Relaxed structures from a DFT study of these cases:
- (1,3-cyclohexadiene)(p-cymene)ruthenium adsorbed on amorphous WO3 with 4.1 OH per nm² (a model of tungsten's native oxide)
- the reaction Ru(cymene)(chd) → C16H21Ru* + H* (by C-H scission; Ru(cymene)(chd) = (1,3-cyclohexadiene)(p-cymene)ruthenium) on amorphous WO3 with 4.1 OH per nm² (a model of tungsten's native oxide)
- the reaction O-H* + Ru(cymene)(chd) → O-Ru(chd)(cymene·H)* (Ru(cymene)(chd) = (1,3-cyclohexadiene)(p-cymene)ruthenium) on amorphous WO3 with 4.1 OH per nm² (a model of tungsten's native oxide)
- the reaction Ru(cymene)(chd) → Ru(cymene)* + chd (Ru(cymene)(chd) = (1,3-cyclohexadiene)(p-cymene)ruthenium) on amorphous WO3 with 4.1 OH per nm² (a model of tungsten's native oxide)

They can include metastable forms and reference structures, such as a clean host or a free molecule. Learned potentials proposed many of the starting structures, and made any amorphous part.

A slab (C16H28O75RuW24), relaxed in r2SCAN+rVV10 with the first 41 atoms held:
144
Lattice="13 0 0 -6.5 11.2583 0 0 0 35" pbc="T T F"
O 9.265 6.312 6
O 4.03 7.802 6.834
O 5.082 1.396 6.901
O 6.802 7.093 6.996
W 8.525 6.497 7.505
O 9.619 2.319 7.848
W 5.19 7.299 7.954
O -4.59 11.031 8.09
O 8.461 4.839 8.161
O -3.351 7.589 8.39
W 5.209 1.922 8.495
O -0.436 8.037 8.542
O 4.078 3.421 8.591
O 6.772 2.964 8.651
O 0 2.267 8.779
O 4.562 5.848 8.786
O 1.914 5.646 9.039
W 8.707 3.062 9.056
O 5.324 8.605 9.173
O 6.236 0.538 9.312
O -2.498 9.728 9.434
O 3.776 1.086 9.534
O 7.17 6.813 9.628
W -1.751 8.041 9.59
W 3.144 4.679 9.686
W -3.952 10.958 9.659
O -5.116 9.355 10.006
O -2.032 6.262 10.066
O 8.383 1.628 10.191
O 9.856 3.882 10.182
O 2.038 3.284 10.321
W 0.402 2.379 10.408
O 1.269 0.734 10.642
O -0.513 4.042 10.75
W 6.707 8.163 10.662
W 7.045 0.512 11.014
O 11.819 1.503 11.228
O 2.555 7.682 11.188
O 1.342 10.29 11.179
O 3.686 5.254 11.292
O -0.996 8.367 11.286
O 5.685 9.834 11.322
W -1.927 4.935 11.445
O 5.277 7.293 11.643
O 5.372 0.192 11.756
O -3.502 10.395 11.804
O 9.245 5.729 12.024
O 7.754 7.877 12.188
W 5.128 11.239 12.226
O -1 6.112 12.439
W 3.583 7.028 12.356
O 7.263 1.645 12.525
O 3.242 1.672 12.691
O 3.477 10.962 12.735
O 10.634 3.743 12.78
O 0.651 2.845 12.855
W 3.894 0.128 12.973
W -0.704 8.149 13.169
W 8.746 6.802 13.355
O -2.713 7.689 13.433
O 1.01 8.662 13.361
O 2.38 6.006 13.484
O 3.595 8.442 13.569
O -1.36 9.687 13.664
O 6.139 11.219 13.668
O 7.266 5.849 14.037
O 4.667 5.842 14.1
O 5.329 0.915 14.267
W 6.82 1.897 14.34
O 8.637 2.893 14.349
O 6.09 3.481 14.344
W 2.435 9.771 14.441
W 0.734 3.262 14.536
O 1.434 11.232 14.451
O -3.665 10.879 14.586
O 10.96 1.777 14.656
O 2.615 3.499 14.733
W 10.167 3.716 14.698
O 9.7 5.463 14.651
O -0.888 4.085 14.781
O -0.571 7.153 14.828
O 8.15 8.202 14.794
H -1.377 6.642 15.006
W 3.109 5.309 15.107
O 3.979 10.476 15.348
H 0.503 5.8 15.416
O 0.452 1.779 15.483
W 6.115 5.46 15.464
O 1.126 5.05 15.556
W -4.686 9.773 15.613
W 11.781 0.516 15.653
O 1.87 8.961 15.855
O 6.7 10.479 16.111
O 7.112 1.842 16.222
O 4.47 4.657 16.18
O 2.921 6.727 16.244
H 2.387 7.574 16.178
O 6.116 6.945 16.282
H -0.471 9.549 16.285
O 10.182 3.513 16.55
H 5.054 0.537 16.634
H 7.289 3.515 16.628
O 7.198 4.498 16.616
H 7.236 1.102 16.853
H 2.95 1.698 16.914
H 10.548 2.767 17.063
O -3.858 9.457 17.059
O 11.393 1.082 17.222
C -0.915 9.795 17.241
H 0.406 7.454 17.317
H 8.855 0.217 17.368
C -1.455 11.087 17.452
H 5.191 2.718 17.651
H -1.165 6.777 17.753
C 2.633 1.707 17.961
H 1.911 0.901 18.111
H 2.123 2.657 18.143
C -0.369 7.454 18.079
C -0.916 8.832 18.282
C 8.53 0.249 18.408
H 8.428 2.394 18.544
H 2.579 9.371 18.649
C 4.482 0.206 18.692
C 4.828 2.708 18.679
C 3.844 1.561 18.89
H 4.345 3.67 18.862
H 0.046 7.056 19.006
Ru 0.093 10.683 19.03
C 8.816 1.555 19.129
C 2.178 10.268 19.108
H 9.902 1.696 19.186
H 5.688 2.609 19.343
C -1.491 9.198 19.526
C -1.999 10.498 19.732
H 3.489 1.596 19.926
H -1.483 8.489 20.345
C 1.643 10.265 20.426
C 8.199 1.551 20.534
H 7.474 2.361 20.64
H -2.377 10.772 20.71
C 7.521 0.23 20.822
H 1.601 9.354 21.014
H 8.971 1.736 21.293
H 6.94 0.199 21.741

A slab (C16H28O75RuW24), relaxed in r2SCAN+rVV10 with the first 41 atoms held:
144
Lattice="13 0 0 -6.5 11.2583 0 0 0 35" pbc="T T F"
O 9.265 6.312 6
O 4.03 7.802 6.834
O 5.082 1.396 6.901
O 6.802 7.093 6.996
W 8.525 6.497 7.505
O 9.619 2.319 7.848
W 5.19 7.299 7.954
O -4.59 11.031 8.09
O 8.461 4.839 8.161
O -3.351 7.589 8.39
W 5.209 1.922 8.495
O -0.436 8.037 8.542
O 4.078 3.421 8.591
O 6.772 2.964 8.651
O 0 2.267 8.779
O 4.562 5.848 8.786
O 1.914 5.646 9.039
W 8.707 3.062 9.056
O 5.324 8.605 9.173
O 6.236 0.538 9.312
O -2.498 9.728 9.434
O 3.776 1.086 9.534
O 7.17 6.813 9.628
W -1.751 8.041 9.59
W 3.144 4.679 9.686
W -3.952 10.958 9.659
O -5.116 9.355 10.006
O -2.032 6.262 10.066
O 8.383 1.628 10.191
O 9.856 3.882 10.182
O 2.038 3.284 10.321
W 0.402 2.379 10.408
O 1.269 0.734 10.642
O -0.513 4.042 10.75
W 6.707 8.163 10.662
W 7.045 0.512 11.014
O 11.819 1.503 11.228
O 2.555 7.682 11.188
O 1.342 10.29 11.179
O 3.686 5.254 11.292
O -0.996 8.367 11.286
O 5.69 9.838 11.328
W -1.925 4.939 11.444
O 5.374 0.172 11.742
O 5.276 7.297 11.651
O -3.51 10.402 11.779
O 9.245 5.716 12.044
O 7.752 7.864 12.194
W 5.135 11.241 12.235
O -1.004 6.114 12.444
W 3.582 7.022 12.353
O 7.225 1.665 12.518
O 3.264 1.716 12.603
O 3.481 10.955 12.729
O 10.654 3.731 12.783
W 3.881 0.166 12.928
O 0.642 2.856 12.894
W -0.728 8.16 13.174
W 8.734 6.794 13.37
O 0.989 8.678 13.36
O 2.399 5.994 13.494
O -2.717 7.667 13.454
O 3.575 8.433 13.575
O -1.404 9.689 13.656
O 6.145 11.205 13.682
O 4.678 5.839 14.144
O 7.257 5.854 14.079
O 5.296 0.911 14.247
W 6.794 1.877 14.336
O 8.612 2.881 14.303
O 6.077 3.463 14.426
W 2.414 9.764 14.427
O 1.436 11.252 14.435
O -3.753 10.959 14.486
O 10.953 1.75 14.639
W 0.718 3.267 14.574
W 10.144 3.688 14.674
O 9.686 5.438 14.671
O 2.604 3.502 14.788
O -0.911 4.07 14.834
O -0.566 7.164 14.84
O 8.161 8.226 14.812
H -1.379 6.673 15.035
W 3.108 5.312 15.132
O 3.976 10.458 15.335
H 0.496 5.843 15.356
O 0.429 1.781 15.521
O 1.108 5.086 15.532
W 6.114 5.453 15.513
W -4.686 9.835 15.561
W 11.761 0.499 15.659
O 1.846 8.984 15.851
O 6.699 10.483 16.141
O 7.134 1.777 16.23
O 4.464 4.677 16.233
H 2.339 7.56 16.211
O 2.903 6.737 16.26
O 6.146 6.931 16.35
O 10.11 3.431 16.524
H 7.563 1 16.605
H 7.337 3.513 16.657
O 7.217 4.488 16.65
H -1.205 9.776 16.836
H 10.505 2.68 17.011
O -3.735 9.613 16.951
H -2.621 5.905 17.069
O 11.316 1.064 17.22
H 0.114 7.783 17.493
H 0.292 10.349 17.547
H -0.506 4.793 17.589
H 8.478 7.303 17.788
C -0.652 9.832 17.776
C -2.798 6.048 18.126
C -0.318 8.434 18.247
H -2.402 10.941 18.42
C -3.886 6.851 18.536
H 6.937 8.733 18.533
C -0.778 4.583 18.623
H -1.033 3.521 18.692
C -1.456 10.597 18.838
C -1.927 5.435 19.062
H 5.587 0.238 19.162
H 0.098 4.75 19.253
H -4.796 9.714 19.283
Ru -1.959 7.64 19.432
C 7.339 9.083 19.487
H 6.226 6.545 19.592
C 0.083 8.212 19.597
C 8.888 7.106 19.912
H 0.822 7.473 19.886
C -1.727 9.727 20.049
H 6.562 9.687 19.958
C -2.157 5.701 20.439
C 7.704 7.912 20.393
C 6.507 6.968 20.56
C -0.688 8.907 20.577
H -2.442 10.128 20.763
C -3.252 6.496 20.859
H 5.646 7.512 20.954
H -1.478 5.289 21.178
H 6.736 6.145 21.238
H 7.973 8.309 21.379
H -0.553 8.715 21.636
H -3.402 6.693 21.914

A slab (C16H28O75RuW24), relaxed in r2SCAN+rVV10 with the first 41 atoms held:
144
Lattice="13 0 0 -6.5 11.2583 0 0 0 35" pbc="T T F"
O 9.265 6.312 6
O 4.03 7.802 6.834
O 5.082 1.396 6.901
O 6.802 7.093 6.996
W 8.525 6.497 7.505
O 9.619 2.319 7.848
W 5.19 7.299 7.954
O -4.59 11.031 8.09
O 8.461 4.839 8.161
O -3.351 7.589 8.39
W 5.209 1.922 8.495
O -0.436 8.037 8.542
O 4.078 3.421 8.591
O 6.772 2.964 8.651
O 0 2.267 8.779
O 4.562 5.848 8.786
O 1.914 5.646 9.039
W 8.707 3.062 9.056
O 5.324 8.605 9.173
O 6.236 0.538 9.312
O -2.498 9.728 9.434
O 3.776 1.086 9.534
O 7.17 6.813 9.628
W -1.751 8.041 9.59
W 3.144 4.679 9.686
W -3.952 10.958 9.659
O -5.116 9.355 10.006
O -2.032 6.262 10.066
O 8.383 1.628 10.191
O 9.856 3.882 10.182
O 2.038 3.284 10.321
W 0.402 2.379 10.408
O 1.269 0.734 10.642
O -0.513 4.042 10.75
W 6.707 8.163 10.662
W 7.045 0.512 11.014
O 11.819 1.503 11.228
O 2.555 7.682 11.188
O 1.342 10.29 11.179
O 3.686 5.254 11.292
O -0.996 8.367 11.286
O 5.687 9.833 11.323
W -1.928 4.934 11.446
O 5.277 7.293 11.642
O 5.373 0.191 11.757
O -3.502 10.394 11.803
O 9.245 5.731 12.026
O 7.753 7.88 12.191
W 5.131 11.239 12.227
O -1.002 6.111 12.44
W 3.583 7.031 12.358
O 7.26 1.657 12.513
O 3.241 1.672 12.685
O 3.48 10.962 12.734
O 10.632 3.744 12.78
O 0.649 2.843 12.851
W 3.892 0.129 12.972
W -0.704 8.15 13.169
W 8.746 6.805 13.356
O -2.713 7.692 13.433
O 1.01 8.658 13.359
O 2.38 6.006 13.483
O 3.594 8.445 13.57
O -1.357 9.69 13.665
O 6.139 11.22 13.671
O 7.266 5.855 14.041
O 4.667 5.847 14.104
O 5.328 0.923 14.263
W 6.816 1.908 14.328
O 8.634 2.898 14.349
O 6.086 3.491 14.333
W 2.43 9.773 14.441
O 1.428 11.23 14.429
W 0.734 3.263 14.533
O -3.667 10.885 14.583
O 10.961 1.78 14.655
O 2.614 3.503 14.724
W 10.167 3.716 14.702
O 9.701 5.464 14.652
O -0.889 4.086 14.781
O -0.573 7.156 14.829
O 8.157 8.206 14.803
H -1.379 6.646 15.01
W 3.108 5.31 15.108
H 0.502 5.798 15.422
O 3.972 10.484 15.355
O 0.455 1.782 15.482
W 6.114 5.46 15.466
O 1.127 5.049 15.558
W -4.683 9.78 15.617
W 11.78 0.519 15.655
O 1.854 8.97 15.854
O 6.701 10.484 16.115
O 7.124 1.827 16.205
O 4.467 4.656 16.182
O 2.916 6.733 16.239
H 2.372 7.572 16.183
O 6.116 6.942 16.289
H -0.571 9.65 16.282
H 7.3 3.514 16.626
O 10.176 3.508 16.551
O 7.199 4.495 16.613
H 4.944 0.639 16.658
H 7.085 1.053 16.808
H 3.043 1.883 16.972
H 10.54 2.762 17.067
O -3.847 9.476 17.061
O 11.393 1.094 17.221
H 0.309 7.535 17.269
C -0.933 9.918 17.268
H 8.972 0.318 17.367
C -1.479 11.208 17.489
H 5.307 2.849 17.824
H -1.244 6.906 17.826
C 2.701 1.841 18.01
H 1.993 1.014 18.107
C -0.408 7.564 18.087
H 2.165 2.771 18.218
C -0.904 8.957 18.309
C 8.659 0.217 18.4
H 7.834 2.186 18.631
H 2.582 9.33 18.558
C 4.54 0.336 18.763
C 4.865 2.846 18.822
Ru 0.203 10.813 18.949
C 3.886 1.685 18.97
H 4.354 3.801 18.956
H 0.06 7.162 18.986
C 2.243 10.223 19.071
C 8.051 1.263 19.163
H 5.671 2.769 19.552
C -1.336 9.37 19.59
C -1.869 10.665 19.821
H 3.497 1.694 19.994
H -1.242 8.681 20.421
C 1.704 10.228 20.393
C 8.422 1.456 20.619
H 9.385 1.982 20.68
H -2.206 10.943 20.812
H 1.578 9.254 20.862
H 7.687 2.112 21.091
C 8.491 0.108 21.347
H 2.978 11.219 21.805
H 7.768 0.076 22.165

A slab (C16H28O75RuW24), relaxed in r2SCAN+rVV10 with the first 41 atoms held:
144
Lattice="13 0 0 -6.5 11.2583 0 0 0 35" pbc="T T F"
O 9.265 6.312 6
O 4.03 7.802 6.834
O 5.082 1.396 6.901
O 6.802 7.093 6.996
W 8.525 6.497 7.505
O 9.619 2.319 7.848
W 5.19 7.299 7.954
O -4.59 11.031 8.09
O 8.461 4.839 8.161
O -3.351 7.589 8.39
W 5.209 1.922 8.495
O -0.436 8.037 8.542
O 4.078 3.421 8.591
O 6.772 2.964 8.651
O 0 2.267 8.779
O 4.562 5.848 8.786
O 1.914 5.646 9.039
W 8.707 3.062 9.056
O 5.324 8.605 9.173
O 6.236 0.538 9.312
O -2.498 9.728 9.434
O 3.776 1.086 9.534
O 7.17 6.813 9.628
W -1.751 8.041 9.59
W 3.144 4.679 9.686
W -3.952 10.958 9.659
O -5.116 9.355 10.006
O -2.032 6.262 10.066
O 8.383 1.628 10.191
O 9.856 3.882 10.182
O 2.038 3.284 10.321
W 0.402 2.379 10.408
O 1.269 0.734 10.642
O -0.513 4.042 10.75
W 6.707 8.163 10.662
W 7.045 0.512 11.014
O 11.819 1.503 11.228
O 2.555 7.682 11.188
O 1.342 10.29 11.179
O 3.686 5.254 11.292
O -0.996 8.367 11.286
O 5.691 9.838 11.326
W -1.926 4.938 11.444
O 5.373 0.171 11.741
O 5.276 7.297 11.651
O -3.51 10.401 11.778
O 9.243 5.716 12.044
O 7.751 7.865 12.197
W 5.137 11.241 12.235
O -1.005 6.113 12.444
W 3.582 7.022 12.353
O 7.223 1.666 12.517
O 3.264 1.714 12.604
O 3.484 10.953 12.729
O 10.653 3.73 12.782
W 3.881 0.164 12.927
O 0.64 2.853 12.892
W -0.728 8.159 13.174
W 8.734 6.793 13.37
O 0.989 8.677 13.362
O 2.398 5.992 13.491
O -2.717 7.666 13.453
O 3.572 8.431 13.578
O -1.405 9.688 13.656
O 6.147 11.202 13.683
O 4.677 5.837 14.142
O 7.258 5.852 14.079
O 5.297 0.909 14.247
W 6.794 1.874 14.336
O 8.612 2.879 14.302
O 6.076 3.461 14.429
W 2.413 9.762 14.431
O 1.439 11.252 14.431
O -3.754 10.956 14.485
O 10.955 1.746 14.636
W 0.717 3.266 14.572
W 10.144 3.685 14.674
O 9.686 5.435 14.671
O 2.602 3.501 14.787
O -0.913 4.068 14.834
O -0.567 7.16 14.838
O 8.167 8.222 14.82
H -1.378 6.663 15.023
W 3.106 5.311 15.129
H 0.495 5.846 15.345
O 3.977 10.454 15.336
O 0.43 1.781 15.52
O 1.106 5.088 15.524
W 6.113 5.45 15.512
W -4.678 9.833 15.566
W 11.764 0.495 15.656
O 1.837 8.989 15.856
O 6.705 10.483 16.142
O 7.135 1.771 16.229
O 4.461 4.677 16.233
H 2.333 7.558 16.21
O 2.9 6.738 16.256
O 6.144 6.928 16.348
O 10.109 3.42 16.521
H 7.573 0.998 16.602
H 7.333 3.511 16.66
O 7.212 4.485 16.652
H 10.502 2.667 17.008
H -2.412 5.898 17.014
O -3.722 9.615 16.953
H -1.163 9.769 16.993
O 11.319 1.062 17.217
H -0.288 4.831 17.626
H 0.2 7.799 17.63
H 8.605 7.213 17.676
H 0.289 10.369 17.775
C -0.643 9.811 17.952
C -2.661 5.983 18.062
C -3.794 6.739 18.439
C -0.28 8.41 18.389
H 6.982 8.58 18.405
H -0.901 3.467 18.563
C -0.647 4.531 18.61
H -2.449 10.842 18.568
C -1.835 5.343 19.02
C -1.509 10.514 19.01
H 0.17 4.641 19.325
H 6.281 6.312 19.262
H -4.827 9.544 19.292
H 5.493 0.159 19.384
C 7.315 8.88 19.401
Ru -1.944 7.528 19.475
C 0.073 8.149 19.746
C 8.891 6.921 19.81
H 6.493 9.435 19.857
H 0.822 7.42 20.036
C -1.797 9.594 20.179
C 6.478 6.677 20.273
C 7.654 7.663 20.254
C -2.151 5.541 20.391
H 5.574 7.17 20.637
C -0.755 8.784 20.719
C -3.288 6.292 20.778
H 6.686 5.817 20.912
H -2.549 9.949 20.88
H -1.507 5.11 21.15
H 7.84 8.001 21.281
H -3.507 6.436 21.83
H -0.655 8.558 21.774

A slab (C16H28O75RuW24), relaxed in r2SCAN+rVV10 with the first 41 atoms held:
144
Lattice="13 0 0 -6.5 11.2583 0 0 0 35" pbc="T T F"
O 9.265 6.312 6
O 4.03 7.802 6.834
O 5.082 1.396 6.901
O 6.802 7.093 6.996
W 8.525 6.497 7.505
O 9.619 2.319 7.848
W 5.19 7.299 7.954
O -4.59 11.031 8.09
O 8.461 4.839 8.161
O -3.351 7.589 8.39
W 5.209 1.922 8.495
O -0.436 8.037 8.542
O 4.078 3.421 8.591
O 6.772 2.964 8.651
O 0 2.267 8.779
O 4.562 5.848 8.786
O 1.914 5.646 9.039
W 8.707 3.062 9.056
O 5.324 8.605 9.173
O 6.236 0.538 9.312
O -2.498 9.728 9.434
O 3.776 1.086 9.534
O 7.17 6.813 9.628
W -1.751 8.041 9.59
W 3.144 4.679 9.686
W -3.952 10.958 9.659
O -5.116 9.355 10.006
O -2.032 6.262 10.066
O 8.383 1.628 10.191
O 9.856 3.882 10.182
O 2.038 3.284 10.321
W 0.402 2.379 10.408
O 1.269 0.734 10.642
O -0.513 4.042 10.75
W 6.707 8.163 10.662
W 7.045 0.512 11.014
O 11.819 1.503 11.228
O 2.555 7.682 11.188
O 1.342 10.29 11.179
O 3.686 5.254 11.292
O -0.996 8.367 11.286
O 5.687 9.833 11.326
W -1.928 4.935 11.449
O 5.28 7.288 11.64
O 5.373 0.185 11.749
O -3.503 10.402 11.792
O 9.244 5.738 12.036
O 7.753 7.888 12.2
W 5.126 11.239 12.227
O -1.003 6.113 12.438
W 3.584 7.029 12.357
O 7.255 1.648 12.522
O 3.254 1.696 12.645
O 3.472 10.964 12.726
O 10.635 3.745 12.783
O 0.644 2.833 12.882
W 3.888 0.15 12.955
W -0.707 8.162 13.166
O 1.009 8.681 13.324
W 8.746 6.811 13.366
O 2.388 6.001 13.484
O -2.705 7.682 13.45
O 3.599 8.443 13.56
O -1.374 9.693 13.665
O 6.124 11.223 13.676
O 4.668 5.836 14.113
O 7.26 5.873 14.057
O 5.314 0.922 14.255
W 6.804 1.9 14.338
O 8.626 2.899 14.331
O 6.085 3.488 14.357
W 2.415 9.768 14.416
O 1.428 11.239 14.45
O -3.715 10.921 14.537
W 0.719 3.255 14.562
O 10.941 1.771 14.671
W 10.153 3.715 14.704
O 9.687 5.46 14.657
O 2.603 3.489 14.759
O -0.904 4.079 14.799
O -0.526 7.162 14.816
O 8.188 8.218 14.84
W 3.108 5.297 15.111
H -1.345 6.703 15.058
O 3.963 10.459 15.341
H 0.503 5.82 15.355
O 0.42 1.781 15.522
O 1.114 5.064 15.533
W 6.111 5.464 15.481
W -4.678 9.817 15.612
W 11.748 0.504 15.669
O 1.839 8.93 15.807
O 6.691 10.481 16.119
O 7.125 1.843 16.215
O 4.466 4.658 16.197
O 2.909 6.72 16.246
H 2.351 7.55 16.155
O 6.107 6.945 16.307
H 7.299 3.522 16.646
O 10.149 3.505 16.556
O 7.201 4.503 16.627
H 7.303 1.042 16.741
H -0.168 9.984 16.849
O -3.793 9.59 17.044
H 10.497 2.746 17.061
H -1.675 7.879 17.067
O 11.312 1.045 17.237
H -1.483 6.11 17.209
H -3.089 6.83 17.268
H 5.041 0.867 17.465
H 2.169 10.665 17.515
C -2.048 6.98 17.561
H 0.522 6.958 17.754
C -0.043 10.524 17.786
C 1.308 10.874 18.142
C 5.27 0.1 18.219
H -2.103 10.706 18.255
H 2.77 7.399 18.674
C 0.612 7.281 18.783
C -1.947 7.098 19.075
C 1.9 7.548 19.304
H -1.714 4.974 19.447
H 9.605 5.516 19.398
H -2.625 7.896 19.4
C 7.974 0.076 19.484
H 5.65 1.821 19.5
Ru 0.645 9.384 19.503
C 5.521 0.734 19.593
C -0.564 7.463 19.568
C -2.39 5.784 19.731
H 8.961 0.256 19.896
C 6.76 0.14 20.234
H 4.659 0.583 20.246
H 4.109 8.639 20.382
C 2.061 8.049 20.619
H -2.392 5.857 20.82
C -0.402 7.976 20.873
C 3.421 8.34 21.173
H 6.863 0.314 21.303
C 0.89 8.278 21.386
H -1.279 8.179 21.476
H 3.835 7.451 21.656
H 3.381 9.136 21.917
H 0.98 8.722 22.371

A slab (C16H28O75RuW24), relaxed in r2SCAN+rVV10 with the first 41 atoms held:
144
Lattice="13 0 0 -6.5 11.2583 0 0 0 35" pbc="T T F"
O 9.265 6.312 6
O 4.03 7.802 6.834
O 5.082 1.396 6.901
O 6.802 7.093 6.996
W 8.525 6.497 7.505
O 9.619 2.319 7.848
W 5.19 7.299 7.954
O -4.59 11.031 8.09
O 8.461 4.839 8.161
O -3.351 7.589 8.39
W 5.209 1.922 8.495
O -0.436 8.037 8.542
O 4.078 3.421 8.591
O 6.772 2.964 8.651
O 0 2.267 8.779
O 4.562 5.848 8.786
O 1.914 5.646 9.039
W 8.707 3.062 9.056
O 5.324 8.605 9.173
O 6.236 0.538 9.312
O -2.498 9.728 9.434
O 3.776 1.086 9.534
O 7.17 6.813 9.628
W -1.751 8.041 9.59
W 3.144 4.679 9.686
W -3.952 10.958 9.659
O -5.116 9.355 10.006
O -2.032 6.262 10.066
O 8.383 1.628 10.191
O 9.856 3.882 10.182
O 2.038 3.284 10.321
W 0.402 2.379 10.408
O 1.269 0.734 10.642
O -0.513 4.042 10.75
W 6.707 8.163 10.662
W 7.045 0.512 11.014
O 11.819 1.503 11.228
O 2.555 7.682 11.188
O 1.342 10.29 11.179
O 3.686 5.254 11.292
O -0.996 8.367 11.286
O 5.687 9.833 11.319
W -1.925 4.934 11.444
O 5.278 7.293 11.648
O 5.374 0.179 11.747
O -3.506 10.398 11.785
O 9.234 5.717 12.04
O 7.744 7.874 12.206
W 5.128 11.236 12.225
O -1.004 6.113 12.44
W 3.583 7.022 12.351
O 7.235 1.667 12.521
O 3.255 1.7 12.635
O 3.476 10.953 12.723
O 10.647 3.741 12.789
W 3.884 0.151 12.942
O 0.655 2.863 12.881
W -0.722 8.158 13.168
W 8.736 6.794 13.364
O -2.722 7.678 13.431
O 0.993 8.668 13.357
O 2.405 5.989 13.487
O 3.576 8.431 13.577
O -1.392 9.688 13.661
O 6.132 11.206 13.674
O 4.681 5.834 14.143
O 7.264 5.851 14.082
O 5.306 0.909 14.252
W 6.802 1.875 14.339
O 8.618 2.897 14.323
O 6.081 3.46 14.433
W 2.42 9.762 14.434
O 1.443 11.249 14.43
O -3.733 10.926 14.513
W 0.729 3.26 14.563
O 10.944 1.756 14.656
W 10.151 3.701 14.693
O 9.703 5.456 14.666
O 2.612 3.493 14.799
O -0.903 4.056 14.828
O -0.582 7.146 14.825
O 8.188 8.207 14.844
H -1.392 6.634 14.983
W 3.113 5.307 15.128
H 0.503 5.852 15.293
O 3.974 10.454 15.338
O 0.435 1.762 15.491
O 1.109 5.093 15.492
W 6.118 5.452 15.515
W -4.669 9.814 15.597
W 11.767 0.499 15.656
O 1.828 8.978 15.848
O 6.706 10.471 16.125
O 7.147 1.768 16.231
O 4.464 4.678 16.238
H 2.325 7.548 16.193
O 2.897 6.731 16.261
O 6.14 6.933 16.343
O 10.13 3.468 16.543
H 7.611 1.01 16.602
H 7.338 3.516 16.662
O 7.217 4.491 16.661
H -0.892 5.838 17.019
O -3.748 9.598 17.011
H 10.537 2.745 17.058
O 11.342 1.054 17.222
H -3.172 6.851 17.151
H -0.722 9.453 17.317
H -0.068 3.41 17.587
C -1.396 5.915 17.973
C -2.681 6.496 18.051
H 1.547 3.056 18.226
H 1.171 5.495 18.185
H 1.237 8.2 18.279
C -0.573 9.35 18.387
C 0.565 3.466 18.475
H 8.123 7.961 18.63
C 0.684 4.909 18.972
C 0.538 8.666 18.967
H -2.521 10.15 18.977
C -0.7 5.493 19.136
H 0.113 2.825 19.237
H 7.534 6.392 19.169
C -3.348 6.617 19.296
C -1.577 9.746 19.319
C 8.268 7.177 19.373
Ru -1.311 7.622 19.391
H 2.567 4.682 19.993
H 1.767 10.052 20.041
C 1.547 4.993 20.223
C 1.144 9.174 20.259
C -1.351 5.625 20.389
H 8.061 7.588 20.362
C -2.645 6.207 20.457
H 1.578 6.013 20.611
H 1.822 8.42 20.665
C -1.328 9.383 20.674
H 1.175 4.335 21.012
H -0.845 5.34 21.301
C 0.051 9.526 21.281
H -3.105 6.358 21.426
H -2.155 9.507 21.369
H 0.182 10.553 21.651
H 0.123 8.877 22.157
